Relaxed structures: α-FeSi2 on ZnTe(001)

The contact is strained to fit the semiconductor's face, in one or more orientations, and the learned potential PET-MAD chose the terminations. DFT then relaxed each cell, with the semiconductor's middle held.

A periodic cell with two interfaces (Fe16Si26Te16Zn18), relaxed in r2SCAN:
76
Lattice="4.3237 4.3237 0 -4.3237 4.3237 0 -0.4595 1.2347 39.515" pbc="T T T"
Zn -2.162 6.486 0.764
Zn 2.162 6.486 0.764
Te -2.162 4.324 2.293
Te 2.162 4.324 2.293
Zn 0 4.324 3.822
Zn 0 8.647 3.822
Te 0 2.162 5.35
Te 0 6.486 5.35
Zn -2.165 6.457 6.864
Zn 2.165 6.513 6.868
Te 2.144 4.319 8.346
Te -2.101 4.326 8.437
Zn -0.017 8.615 9.819
Zn 0.103 4.303 10.003
Te -0.088 2.052 11.387
Te -0.227 6.553 11.433
Zn -1.486 2.084 13.646
Zn -3.19 5.642 13.658
Si 0.244 7.28 13.94
Si 1.968 3.836 14.031
Si -0.648 4.71 14.039
Fe -2.363 3.834 15.28
Fe 3.705 4.68 15.313
Fe 1.085 5.587 15.319
Fe 0.263 3.007 15.403
Fe -1.467 6.443 15.363
Si -1.488 2.12 16.61
Si -3.216 5.546 16.62
Si 1.985 3.869 16.656
Si -0.625 4.695 16.656
Si 0.237 7.322 16.653
Si -1.487 2.118 18.978
Si 1.977 3.85 19
Si -0.621 4.709 19.001
Si -3.212 5.569 18.981
Si 0.247 7.302 18.998
Fe 0.25 2.98 20.366
Fe -2.351 3.844 20.374
Fe 3.703 4.711 20.366
Fe 1.109 5.576 20.374
Fe -1.484 6.437 20.367
Si -1.481 2.114 21.746
Si 1.978 3.843 21.769
Si -0.62 4.71 21.751
Si -3.213 5.576 21.767
Si 0.24 7.306 21.753
Si -1.48 2.119 24.098
Si 2.001 3.842 24.14
Si -0.632 4.708 24.104
Si -3.209 5.577 24.142
Si 0.216 7.295 24.109
Fe 0.245 2.99 25.389
Fe -2.354 3.824 25.364
Fe 1.09 5.582 25.366
Fe -1.442 6.43 25.449
Fe -0.617 9.041 25.426
Si -1.464 2.075 26.714
Si -0.706 4.62 26.782
Si 0.27 7.356 26.785
Zn 1.923 3.874 27.143
Zn -3.209 5.659 27.085
Fe -2.327 3.504 28.121
Te 1.749 5.626 29.474
Te -2.648 5.493 29.715
Zn -0.371 5.579 31.086
Zn -0.511 1.23 31.151
Te -0.456 3.417 32.639
Te -0.469 7.71 32.654
Zn -2.621 3.397 34.165
Zn 1.702 3.397 34.165
Te -2.621 5.558 35.693
Te 1.702 5.558 35.693
Zn -0.459 1.235 37.222
Zn -0.459 5.558 37.222
Te -0.459 3.397 38.751
Te -0.459 7.72 38.751

A periodic cell with two interfaces (Fe39Si71Te46Zn42), relaxed in r2SCAN:
198
Lattice="4.3237 8.6474 0 -8.6474 4.3237 0 -4.4278 0.4445 42.0224" pbc="T T T"
Zn -2.162 2.162 0.764
Zn -6.486 6.486 0.764
Zn -2.162 6.486 0.764
Zn 2.162 6.486 0.764
Zn -2.162 10.809 0.764
Te -6.486 4.324 2.293
Te -2.162 4.324 2.293
Te -6.486 8.647 2.293
Te -2.162 8.647 2.293
Te 2.162 8.647 2.293
Zn -8.647 4.324 3.822
Zn -4.324 4.324 3.822
Zn 0 4.324 3.822
Zn -4.324 8.647 3.822
Zn 0 8.647 3.822
Te -4.324 2.162 5.35
Te 0 2.162 5.35
Te -4.324 6.486 5.35
Te 0 6.486 5.35
Te -4.324 10.809 5.35
Zn -2.168 10.802 6.838
Zn -2.156 2.197 6.856
Zn 2.17 6.333 6.886
Zn -2.161 6.47 6.905
Zn -6.478 6.622 6.896
Te -6.547 4.349 8.287
Te 2.143 8.626 8.261
Te -2.184 8.669 8.403
Te -2.05 4.285 8.467
Te -6.633 8.653 8.558
Zn -4.34 4.33 9.672
Zn -8.741 4.322 9.786
Zn 0.08 8.73 9.803
Zn -4.388 8.654 9.874
Zn -1.514 4.119 11.192
Te -4.709 2.228 11.261
Te -8.348 6.412 11.292
Te -0.174 6.597 11.338
Te -4.241 6.363 11.381
Te -4.399 10.934 11.447
Zn -5.445 4.962 13.457
Zn 0.717 5.2 13.487
Si 1.67 8.828 13.515
Si -1.76 3.965 13.614
Si -4.042 2.561 13.719
Si -9 5.891 13.708
Si -0.671 7.512 13.73
Si -7.682 3.523 13.755
Si -3.142 6.284 13.808
Si -2.121 9.835 13.796
Si -5.651 10.815 13.815
Si -6.641 7.263 13.885
Fe -2.208 2.062 15.011
Fe -5.874 3.043 15.102
Fe -3.54 4.379 15.085
Fe -1.233 5.723 15.102
Fe -8.569 7.704 15.117
Fe -2.502 8.04 15.104
Fe -0.192 9.379 15.057
Fe -5.176 12.722 15.069
Fe -7.217 5.396 15.174
Fe -4.874 6.703 15.239
Fe 1.138 7.094 15.165
Fe -6.203 9.069 15.175
Fe -3.862 10.417 15.23
Si -1.732 3.885 16.442
Si 0.62 5.229 16.442
Si -4.367 8.542 16.436
Si 1.63 8.903 16.436
Si -4.031 2.558 16.451
Si -7.696 3.569 16.495
Si -5.363 4.883 16.462
Si -9.035 5.9 16.467
Si -3.021 6.211 16.483
Si -6.728 7.244 16.497
Si -0.719 7.552 16.463
Si -2.011 9.872 16.468
Si -5.707 10.895 16.506
Si -4.032 2.56 18.804
Si -7.692 3.564 18.828
Si -1.707 3.889 18.804
Si -5.363 4.888 18.809
Si -9.029 5.891 18.817
Si -3.03 6.216 18.819
Si -6.704 7.216 18.828
Si -0.708 7.551 18.809
Si -4.365 8.548 18.794
Si 1.62 8.89 18.797
Si -8.036 9.547 18.8
Si -2.034 9.88 18.811
Si -5.701 10.882 18.826
Fe -2.21 2.066 20.205
Fe -5.86 3.058 20.202
Fe -9.526 4.059 20.205
Fe -3.535 4.389 20.192
Fe -7.191 5.389 20.213
Fe -1.211 5.721 20.21
Fe -4.864 6.722 20.209
Fe 1.117 7.055 20.192
Fe -8.53 7.722 20.211
Fe -2.538 8.049 20.194
Fe -6.199 9.048 20.193
Fe -0.209 9.38 20.201
Fe -3.866 10.376 20.199
Si -4.035 2.564 21.601
Si -7.69 3.55 21.614
Si -1.721 3.902 21.634
Si -5.355 4.887 21.593
Si -9.029 5.89 21.58
Si -3.039 6.221 21.603
Si -6.692 7.231 21.627
Si -0.71 7.549 21.593
Si -4.368 8.552 21.596
Si 1.616 8.876 21.597
Si -8.023 9.554 21.6
Si -2.035 9.876 21.596
Si -5.701 10.871 21.594
Si -5.345 4.878 23.931
Si -9.041 5.899 23.892
Si -0.693 7.535 23.938
Si -4.384 8.546 23.945
Si 1.639 8.876 23.944
Si -8.003 9.563 23.947
Si -2.023 9.872 23.94
Si -5.7 10.852 23.941
Si -4.036 2.577 23.952
Si -7.68 3.545 23.971
Si -1.749 3.916 24.016
Si -3.043 6.216 23.958
Si -6.712 7.253 24.002
Fe -9.534 4.056 25.22
Fe -7.221 5.387 25.163
Fe -4.839 6.71 25.232
Fe -8.559 7.74 25.181
Fe -3.854 10.331 25.231
Fe -2.216 2.036 25.256
Fe -5.823 3.037 25.287
Fe -1.194 5.776 25.273
Fe -0.205 9.347 25.275
Fe -7.502 11.383 25.347
Fe -3.597 4.409 25.403
Fe -2.518 8.047 25.36
Fe -6.181 9.112 25.389
Si -8.955 5.949 26.551
Si -4.406 8.48 26.622
Si -8.092 9.428 26.617
Si -2.076 9.939 26.642
Si -3.959 2.517 26.661
Si -11.262 4.587 26.704
Si -3.009 6.198 26.668
Si -0.657 7.564 26.686
Si -5.512 10.966 26.669
Te -5.706 4.949 26.997
Te -8.743 7.003 28.949
Te -4.167 7.379 29.037
Te -0.131 6.656 29.065
Te -4.621 11.537 29.063
Te -4.365 2.038 29.163
Zn -6.64 2.573 30.427
Zn -6.542 6.908 30.393
Zn -2.168 2.525 30.551
Zn -2.141 7.01 30.722
Zn -6.624 11.315 30.653
Te -6.56 4.763 31.974
Te -6.62 9.05 32.039
Te -2.284 4.74 32.059
Te -10.917 4.78 32.2
Te -2.25 9.173 32.168
Zn -8.686 4.768 33.598
Zn -4.445 4.763 33.581
Zn -8.766 9.068 33.597
Zn -4.472 9.092 33.613
Zn -0.102 9.122 33.706
Te -8.744 6.921 35.141
Te -4.435 6.922 35.126
Te -8.755 11.233 35.143
Te -4.421 11.256 35.138
Te -4.43 2.646 35.172
Zn -6.59 2.606 36.672
Zn -10.913 6.93 36.672
Zn -6.59 6.93 36.672
Zn -2.266 6.93 36.672
Zn -6.59 11.254 36.672
Te -10.913 4.768 38.201
Te -6.59 4.768 38.201
Te -2.266 4.768 38.201
Te -6.59 9.092 38.201
Te -2.266 9.092 38.201
Zn -8.751 4.768 39.729
Zn -4.428 4.768 39.729
Zn -8.751 9.092 39.729
Zn -4.428 9.092 39.729
Zn -0.104 9.092 39.729
Te -4.428 2.606 41.258
Te -8.751 6.93 41.258
Te -4.428 6.93 41.258
Te -8.751 11.254 41.258
Te -4.428 11.254 41.258

A periodic cell with two interfaces (Fe39Si69Te40Zn42), relaxed in r2SCAN:
190
Lattice="4.3237 8.6474 0 -8.6474 4.3237 0 -2.1391 0.8283 39.4036" pbc="T T T"
Zn -2.162 2.162 0.764
Zn -6.486 6.486 0.764
Zn -2.162 6.486 0.764
Zn 2.162 6.486 0.764
Zn -2.162 10.809 0.764
Te -6.486 4.324 2.293
Te -2.162 4.324 2.293
Te -6.486 8.647 2.293
Te -2.162 8.647 2.293
Te 2.162 8.647 2.293
Zn -8.647 4.324 3.822
Zn -4.324 4.324 3.822
Zn 0 4.324 3.822
Zn -4.324 8.647 3.822
Zn 0 8.647 3.822
Te -4.324 2.162 5.35
Te 0 2.162 5.35
Te -4.324 6.486 5.35
Te 0 6.486 5.35
Te -4.324 10.809 5.35
Zn -2.171 2.156 6.858
Zn -6.474 6.498 6.896
Zn -2.171 6.474 6.873
Zn 2.167 6.456 6.865
Zn -2.163 10.839 6.866
Te 2.155 8.631 8.337
Te -2.208 8.661 8.35
Te -6.411 4.328 8.414
Te -2.252 4.301 8.386
Te -6.489 8.66 8.441
Zn -8.647 4.393 9.809
Zn -0.015 8.685 9.817
Zn -0.1 4.254 9.87
Zn -4.301 8.596 9.975
Zn -4.31 4.256 10.101
Te -0.383 6.514 11.243
Te 0.176 2.147 11.317
Te -4.15 10.893 11.37
Te 0.051 10.645 11.53
Te -4.402 6.507 11.648
Zn 2.031 6.208 12.116
Zn -6.211 6.482 13.794
Zn -0.8 7.179 13.839
Zn -2.838 1.543 13.865
Zn -0.214 1.879 13.863
Zn -1.156 9.876 13.873
Zn -4.175 12.18 13.894
Si -6.519 9.197 14.107
Si -3.201 4.157 14.241
Si -3.519 6.825 14.169
Si 1.825 7.52 14.232
Si -5.818 3.851 14.306
Si -0.486 4.533 14.293
Si -3.839 9.576 14.271
Fe -4.996 8.017 15.505
Fe -2.363 8.329 15.485
Fe -1.683 3.049 15.588
Fe -7.299 5.027 15.558
Fe -4.629 5.375 15.612
Fe -2.015 5.694 15.561
Fe 0.66 6.016 15.64
Fe -7.642 7.699 15.567
Fe 0.311 8.682 15.58
Fe 2.99 9.023 15.568
Fe -5.339 10.654 15.646
Fe -2.67 11 15.619
Fe -4.344 2.713 15.666
Si -2.829 1.498 16.869
Si -0.163 1.867 16.853
Si -5.839 3.881 16.915
Si -3.158 4.197 16.909
Si -0.509 4.499 16.903
Si -6.17 6.516 16.867
Si -3.493 6.885 16.894
Si -0.841 7.215 16.868
Si 1.818 7.568 16.891
Si -6.502 9.168 16.897
Si -3.828 9.468 16.892
Si -1.196 9.819 16.875
Si -4.161 12.207 16.863
Si -2.84 1.524 19.232
Si -0.514 4.524 19.243
Si -8.819 6.186 19.221
Si -6.164 6.52 19.229
Si -3.502 6.857 19.246
Si -0.85 7.191 19.232
Si 1.812 7.526 19.239
Si -6.499 9.173 19.24
Si -3.834 9.498 19.239
Si -1.179 9.836 19.233
Si -4.17 12.182 19.223
Si -5.834 3.865 19.253
Si -3.171 4.195 19.25
Fe -4.338 2.692 20.64
Fe -1.675 3.023 20.622
Fe -7.329 5.025 20.644
Fe -4.667 5.358 20.646
Fe -2.005 5.691 20.637
Fe 0.648 6.022 20.634
Fe -7.663 7.685 20.63
Fe -5.003 8.017 20.64
Fe -2.343 8.348 20.646
Fe 2.983 9.015 20.637
Fe -5.333 10.673 20.615
Fe -2.677 11.008 20.616
Fe 0.317 8.682 20.652
Si -2.833 1.537 22.05
Si -5.839 3.851 22.042
Si -3.158 4.189 22.019
Si -0.512 4.515 22.026
Si -8.83 6.193 22.021
Si -6.171 6.529 22.019
Si -3.502 6.862 22.03
Si 1.824 7.511 22.006
Si -6.497 9.179 22.026
Si -3.838 9.516 22.037
Si -1.193 9.848 22.028
Si -4.168 12.165 22.013
Si -0.854 7.182 22.055
Si 1.833 7.506 24.331
Si -2.839 1.557 24.422
Si -5.841 3.823 24.404
Si -3.125 4.183 24.356
Si -0.524 4.488 24.384
Si -8.831 6.201 24.371
Si -6.183 6.555 24.356
Si -3.487 6.88 24.38
Si -0.883 7.19 24.432
Si -6.495 9.175 24.387
Si -3.806 9.517 24.414
Si -1.22 9.854 24.375
Si -4.171 12.158 24.355
Fe -4.341 2.704 25.637
Fe -7.346 5.036 25.639
Fe -4.656 5.385 25.568
Fe 0.667 6.001 25.642
Fe 0.317 8.674 25.577
Fe -2.016 5.658 25.743
Fe -5.323 10.678 25.729
Fe -5.644 13.315 25.671
Fe -1.637 3.053 25.805
Fe -7.657 7.686 25.8
Fe -5.011 8.024 25.795
Fe -2.375 8.375 25.813
Fe -2.708 10.997 25.806
Si -3.335 4.116 27.02
Si -6.141 6.37 27.016
Si 1.712 7.585 26.956
Si -0.977 9.86 27.029
Si -0.518 4.653 27.118
Si -8.862 6.151 27.06
Si -3.485 6.774 27.063
Si -6.535 9.261 27.138
Si -4.131 12.233 27.056
Si -3.835 9.527 27.166
Te -8.641 4.958 29.417
Te -4.078 5.345 29.372
Te -0.116 9.082 29.435
Te -0.041 4.541 29.643
Te -4.234 9.396 29.671
Zn -6.393 5.209 30.903
Zn 2.04 9.548 30.89
Zn -6.518 9.558 30.953
Zn -2.097 5.218 31.091
Zn -2.038 9.52 31.091
Te -2.167 2.98 32.529
Te -6.437 3.073 32.51
Te -6.448 7.334 32.493
Te -6.487 11.697 32.486
Te -2.132 7.344 32.599
Zn -4.301 2.99 34.053
Zn -8.625 7.314 34.053
Zn -4.301 7.314 34.053
Zn 0.023 7.314 34.053
Zn -4.301 11.638 34.053
Te -8.625 5.152 35.582
Te -4.301 5.152 35.582
Te 0.023 5.152 35.582
Te -4.301 9.476 35.582
Te 0.023 9.476 35.582
Zn -6.463 5.152 37.111
Zn -2.139 5.152 37.111
Zn -6.463 9.476 37.111
Zn -2.139 9.476 37.111
Zn 2.185 9.476 37.111
Te -2.139 2.99 38.639
Te -6.463 7.314 38.639
Te -2.139 7.314 38.639
Te -6.463 11.638 38.639
Te -2.139 11.638 38.639
